Relaxed crystal structures

AgVO3 (R3c), relaxed in r2SCAN:
{"group": "R3c", "cell": {"a": 5.366, "c": 13.449}, "sites": [["Ag", "6a", 0, 0, 0.252], ["V", "6a", 0, 0, 0.0114], ["O", "18b", 0.1087, 0.3248, 0.0667]]}

AgVO3 (R-3), relaxed in r2SCAN:
{"group": "R-3", "cell": {"a": 5.025, "c": 16.28}, "sites": [["Ag", "6c", 0, 0, 0.3545], ["V", "6c", 0, 0, 0.1474], ["O", "18f", 0.3303, 0.0527, 0.2325]]}

NaVO3 (Cm), relaxed in r2SCAN:
{"group": "Cm", "cell": {"a": 5.088, "b": 5.091, "c": 4.48, "beta": 91.95}, "sites": [["Na", "2a", 0, 0, 0], ["V", "2a", 0.5137, 0, 0.5336], ["O", "2a", 0.4985, 0, 0.1667], ["O", "4b", 0.2291, 0.2452, 0.6332]]}

NaVO3 (Cc), relaxed in r2SCAN:
{"group": "Cc", "cell": {"a": 8.968, "b": 5.534, "c": 5.678, "beta": 128.69}, "sites": [["Na", "4a", 0, 0.2371, 0], ["V", "4a", 0.2416, 0.242, 0.7508], ["O", "4a", 0.2095, 0.4526, 0.9249], ["O", "4a", 0.2698, 0.0106, 0.4342], ["O", "4a", 0.4896, 0.3029, 0.9096]]}

NaVO3 (Cc), relaxed in r2SCAN:
{"group": "Cc", "cell": {"a": 9.82, "b": 5.074, "c": 5.107, "beta": 119.52}, "sites": [["Na", "4a", 0, 0.2592, 0], ["V", "4a", 0.2469, 0.2488, 0.7539], ["O", "4a", 0.0557, 0.2054, 0.5797], ["O", "4a", 0.2699, 0.4549, 0.1063], ["O", "4a", 0.31, 0.9652, 0.0714]]}

NaVO3 (Pc), relaxed in r2SCAN:
{"group": "Pc", "cell": {"a": 4.468, "b": 5.041, "c": 5.028, "beta": 91.47}, "sites": [["Na", "2a", 0, 0.2433, 0], ["V", "2a", 0.5003, 0.2561, 0.508], ["O", "2a", 0.131, 0.2498, 0.4942], ["O", "2a", 0.5895, 0.452, 0.1834], ["O", "2a", 0.5985, 0.9615, 0.2639]]}

LiVO3 (R3c), relaxed in PBE:
{"group": "R3c", "cell": {"a": 5.005, "c": 13.586}, "sites": [["Li", "6a", 0, 0, 0.277], ["V", "6a", 0, 0, 0.0009], ["O", "18b", 0.0502, 0.3312, 0.0544]]}
